Relaxed structures: V2Al3

Films of V2Al3 with (001) faces were cut to different thicknesses. Each has the bulk's composition, and bare surfaces. The in-plane lattice was held at the bulk's, and all atoms relaxed.

V2Al3 (P4132), relaxed in r2SCAN+D3(BJ)-ATM:
{"group": "P4_132", "cell": {"a": 6.648}, "sites": [["Al", "12d", 0.0601, 0.875, 0.6899], ["V", "8c", 0.0539, 0.0539, 0.0539]]}

The (001) surface of V2Al3 (P4132), 6.6 Å film, relaxed in r2SCAN:
20
Lattice="6.6737 0 0 0 6.6737 0 0 0 18.9126" pbc="T T F"
Al 0.679 2.021 6.534
V 6.368 6.191 6.782
Al 5.318 3.682 7.164
Al 3.651 5.969 7.342
V 1.157 4.643 7.386
Al 3.006 2.413 8.02
V 5.419 1.178 8.159
Al 1.337 0.379 8.706
V 0.54 2.977 9.076
Al 5.894 5.367 9.232
Al 2.557 4.643 9.68
V 3.877 0.36 9.837
Al 4.674 2.958 10.207
V 2.082 2.159 10.753
Al 6.343 0.924 10.892
V 4.494 5.368 11.526
Al 0.314 4.041 11.57
Al 1.981 6.328 11.749
V 3.031 3.82 12.13
Al 4.016 1.316 12.378

The (001) surface of V2Al3 (P4132), 6.6 Å film, relaxed in PBEsol:
20
Lattice="6.647 0 0 0 6.647 0 0 0 18.9126" pbc="T T F"
Al 0.685 1.997 6.536
V 6.357 6.159 6.801
Al 5.288 3.657 7.162
Al 3.629 5.958 7.324
V 1.126 4.619 7.423
Al 2.995 2.4 8.007
V 5.389 1.158 8.171
Al 1.333 0.38 8.723
V 0.554 2.968 9.074
Al 5.878 5.34 9.239
Al 2.555 4.63 9.674
V 3.878 0.356 9.838
Al 4.657 2.943 10.19
V 2.065 2.165 10.742
Al 6.319 0.924 10.905
V 4.449 5.351 11.49
Al 0.306 4.012 11.588
Al 1.964 6.313 11.751
V 3.034 3.811 12.112
Al 4.008 1.327 12.377

The (001) surface of V2Al3 (P4132), 6.6 Å film, relaxed in r2SCAN+D3(BJ)-ATM:
20
Lattice="6.6474 0 0 0 6.6474 0 0 0 18.9126" pbc="T T F"
Al 0.681 2.015 6.533
V 6.345 6.163 6.783
Al 5.292 3.67 7.164
Al 3.632 5.948 7.337
V 1.161 4.62 7.386
Al 2.992 2.409 8.021
V 5.399 1.179 8.162
Al 1.332 0.374 8.708
V 0.533 2.963 9.082
Al 5.869 5.345 9.23
Al 2.545 4.626 9.682
V 3.857 0.361 9.831
Al 4.656 2.949 10.204
V 2.076 2.144 10.751
Al 6.316 0.914 10.892
V 4.485 5.352 11.527
Al 0.309 4.023 11.575
Al 1.968 6.301 11.749
V 3.022 3.808 12.13
Al 4.004 1.309 12.379

The (001) surface of V2Al3 (P4132), 8.3 Å film, relaxed in r2SCAN:
25
Lattice="6.6737 0 0 0 6.6737 0 0 0 20.5744" pbc="T T F"
Al 0.652 2.103 6.529
V 6.326 6.245 6.751
Al 5.286 3.706 7.114
Al 3.621 5.996 7.343
V 1.154 4.663 7.407
Al 2.994 2.479 8.044
V 5.39 1.204 8.127
Al 1.304 0.413 8.637
V 0.492 3.034 9.087
Al 5.803 5.4 9.127
Al 2.583 4.639 9.753
V 3.733 0.443 9.891
Al 4.644 2.976 10.287
V 2.111 2.064 10.684
Al 6.307 0.915 10.822
Al 0.394 4.135 11.447
V 4.702 5.497 11.487
Al 2.082 6.309 11.937
V 2.873 3.722 12.447
Al 4.147 1.325 12.531
Al 0.991 1.952 13.231
V 6.332 6.16 13.168
Al 5.374 3.617 13.46
V 1.239 4.658 13.824
Al 3.771 5.657 14.045

The (001) surface of V2Al3 (P4132), 8.3 Å film, relaxed in PBEsol:
25
Lattice="6.647 0 0 0 6.647 0 0 0 20.5744" pbc="T T F"
Al 0.666 2.08 6.537
V 6.317 6.209 6.788
Al 5.262 3.682 7.116
Al 3.599 5.988 7.331
V 1.133 4.647 7.425
Al 2.987 2.46 8.038
V 5.371 1.189 8.129
Al 1.301 0.409 8.664
V 0.51 3.015 9.089
Al 5.78 5.369 9.142
Al 2.575 4.624 9.746
V 3.727 0.438 9.898
Al 4.632 2.97 10.287
V 2.1 2.065 10.676
Al 6.286 0.914 10.828
Al 0.384 4.118 11.433
V 4.676 5.495 11.485
Al 2.071 6.286 11.91
V 2.851 3.709 12.446
Al 4.121 1.325 12.537
V 6.309 6.118 13.15
Al 1.003 1.937 13.243
Al 5.343 3.601 13.459
V 1.224 4.655 13.787
Al 3.742 5.651 14.037

The (001) surface of V2Al3 (P4132), 8.3 Å film, relaxed in r2SCAN+D3(BJ)-ATM:
25
Lattice="6.6474 0 0 0 6.6474 0 0 0 20.5744" pbc="T T F"
Al 0.656 2.094 6.533
V 6.301 6.221 6.753
Al 5.261 3.692 7.114
Al 3.603 5.978 7.347
V 1.156 4.639 7.41
Al 2.981 2.471 8.048
V 5.371 1.202 8.133
Al 1.299 0.406 8.645
V 0.485 3.021 9.092
Al 5.779 5.377 9.127
Al 2.571 4.623 9.753
V 3.72 0.44 9.892
Al 4.626 2.964 10.287
V 2.102 2.058 10.683
Al 6.285 0.909 10.822
Al 0.392 4.117 11.447
V 4.683 5.471 11.482
Al 2.068 6.285 11.929
V 2.864 3.709 12.442
Al 4.133 1.319 12.526
Al 0.992 1.941 13.228
V 6.301 6.141 13.165
Al 5.354 3.599 13.46
V 1.235 4.64 13.821
Al 3.756 5.641 14.042

The (001) surface of V2Al3 (P4132), 10.0 Å film, relaxed in r2SCAN+D3(BJ)-ATM:
30
Lattice="6.6474 0 0 0 6.6474 0 0 0 22.2361" pbc="T T F"
Al 0.591 2.085 6.544
V 6.238 6.199 6.751
Al 5.198 3.663 7.121
V 1.098 4.599 7.428
Al 3.538 5.933 7.355
Al 2.901 2.452 8.042
V 5.299 1.168 8.129
Al 1.253 0.379 8.631
V 0.423 3.034 9.146
Al 5.701 5.351 9.126
Al 2.51 4.632 9.761
V 3.674 0.428 9.876
Al 4.554 2.939 10.217
Al 6.213 0.88 10.727
V 2.014 2.01 10.688
Al 0.435 4.204 11.509
V 4.633 5.333 11.548
Al 2.094 6.263 12.02
V 2.973 3.752 12.36
Al 4.138 1.308 12.475
Al 0.947 2.027 13.11
V 6.224 6.358 13.09
Al 5.394 3.703 13.606
V 1.348 4.491 14.107
Al 3.747 5.776 14.194
V 5.549 1.275 14.809
Al 3.11 2.609 14.881
Al 1.449 0.339 15.115
V 0.409 2.875 15.485
Al 6.057 5.409 15.693

The (001) surface of V2Al3 (P4132), 11.6 Å film, relaxed in r2SCAN:
35
Lattice="6.6737 0 0 0 6.6737 0 0 0 23.8979" pbc="T T F"
Al 0.615 2.039 6.525
V 6.274 6.181 6.733
Al 5.244 3.628 7.102
Al 3.565 5.922 7.346
V 1.108 4.564 7.415
Al 2.935 2.404 8.046
V 5.345 1.126 8.106
Al 1.276 0.332 8.623
V 0.454 2.992 9.123
Al 5.745 5.33 9.112
Al 2.546 4.592 9.754
V 3.713 0.385 9.874
Al 4.595 2.914 10.213
Al 6.259 0.823 10.716
V 2.003 2.002 10.736
Al 0.418 4.159 11.504
V 4.643 5.327 11.514
Al 2.104 6.238 11.949
Al 4.183 1.25 12.394
V 3.016 3.699 12.384
Al 0.845 2.083 13.182
V 6.34 6.339 13.162
Al 5.428 3.747 13.684
V 1.283 4.629 14.024
Al 3.751 5.796 14.143
V 5.35 1.214 14.775
Al 3.012 2.597 14.786
Al 1.337 0.392 15.275
V 0.542 2.998 15.792
Al 5.938 5.407 15.852
V 3.778 0.561 16.483
Al 2.42 4.777 16.552
Al 4.714 3.099 16.796
V 2.161 2.069 17.165
Al 6.303 1.053 17.373

The (001) surface of V2Al3 (P4132), 11.6 Å film, relaxed in PBEsol:
35
Lattice="6.647 0 0 0 6.647 0 0 0 23.8979" pbc="T T F"
Al 0.632 2.022 6.545
V 6.27 6.154 6.782
Al 5.226 3.615 7.111
Al 3.55 5.918 7.34
V 1.092 4.556 7.449
Al 2.938 2.399 8.043
V 5.329 1.118 8.123
Al 1.276 0.335 8.659
V 0.482 2.986 9.129
Al 5.721 5.307 9.139
Al 2.547 4.586 9.76
V 3.709 0.393 9.882
Al 4.592 2.91 10.224
Al 6.241 0.819 10.741
V 2.003 2.005 10.708
Al 0.405 4.155 11.499
V 4.603 5.314 11.522
Al 2.079 6.23 11.949
Al 4.154 1.257 12.398
V 2.995 3.706 12.376
Al 0.843 2.068 13.156
V 6.303 6.306 13.19
Al 5.399 3.717 13.674
V 1.269 4.6 14.016
Al 3.722 5.761 14.138
V 5.323 1.18 14.769
Al 3.002 2.587 14.759
Al 1.326 0.386 15.239
V 0.544 2.98 15.775
Al 5.91 5.37 15.855
V 3.753 0.569 16.449
Al 2.391 4.759 16.558
Al 4.693 3.083 16.787
V 2.155 2.039 17.116
Al 6.287 1.029 17.353

The (001) surface of V2Al3 (P4132), 11.6 Å film, relaxed in r2SCAN+D3(BJ)-ATM:
35
Lattice="6.6474 0 0 0 6.6474 0 0 0 23.8979" pbc="T T F"
Al 0.62 2.03 6.535
V 6.253 6.156 6.744
Al 5.219 3.617 7.11
V 1.109 4.546 7.424
Al 3.551 5.904 7.355
V 5.326 1.127 8.119
Al 2.925 2.398 8.057
Al 1.272 0.328 8.639
V 0.451 2.979 9.131
Al 5.721 5.309 9.121
Al 2.537 4.577 9.762
V 3.699 0.384 9.88
Al 4.581 2.905 10.222
Al 6.237 0.818 10.724
V 1.997 1.995 10.739
Al 0.414 4.144 11.504
V 4.624 5.306 11.516
Al 2.092 6.218 11.949
Al 4.165 1.248 12.394
V 3.003 3.685 12.381
Al 0.844 2.072 13.174
V 6.314 6.312 13.159
Al 5.405 3.729 13.676
V 1.277 4.61 14.018
Al 3.733 5.773 14.136
V 5.33 1.21 14.767
Al 3.001 2.589 14.777
Al 1.334 0.39 15.259
V 0.535 2.983 15.779
Al 5.912 5.384 15.841
V 3.763 0.553 16.474
Al 2.405 4.759 16.543
Al 4.693 3.09 16.788
V 2.154 2.056 17.154
Al 6.279 1.042 17.363
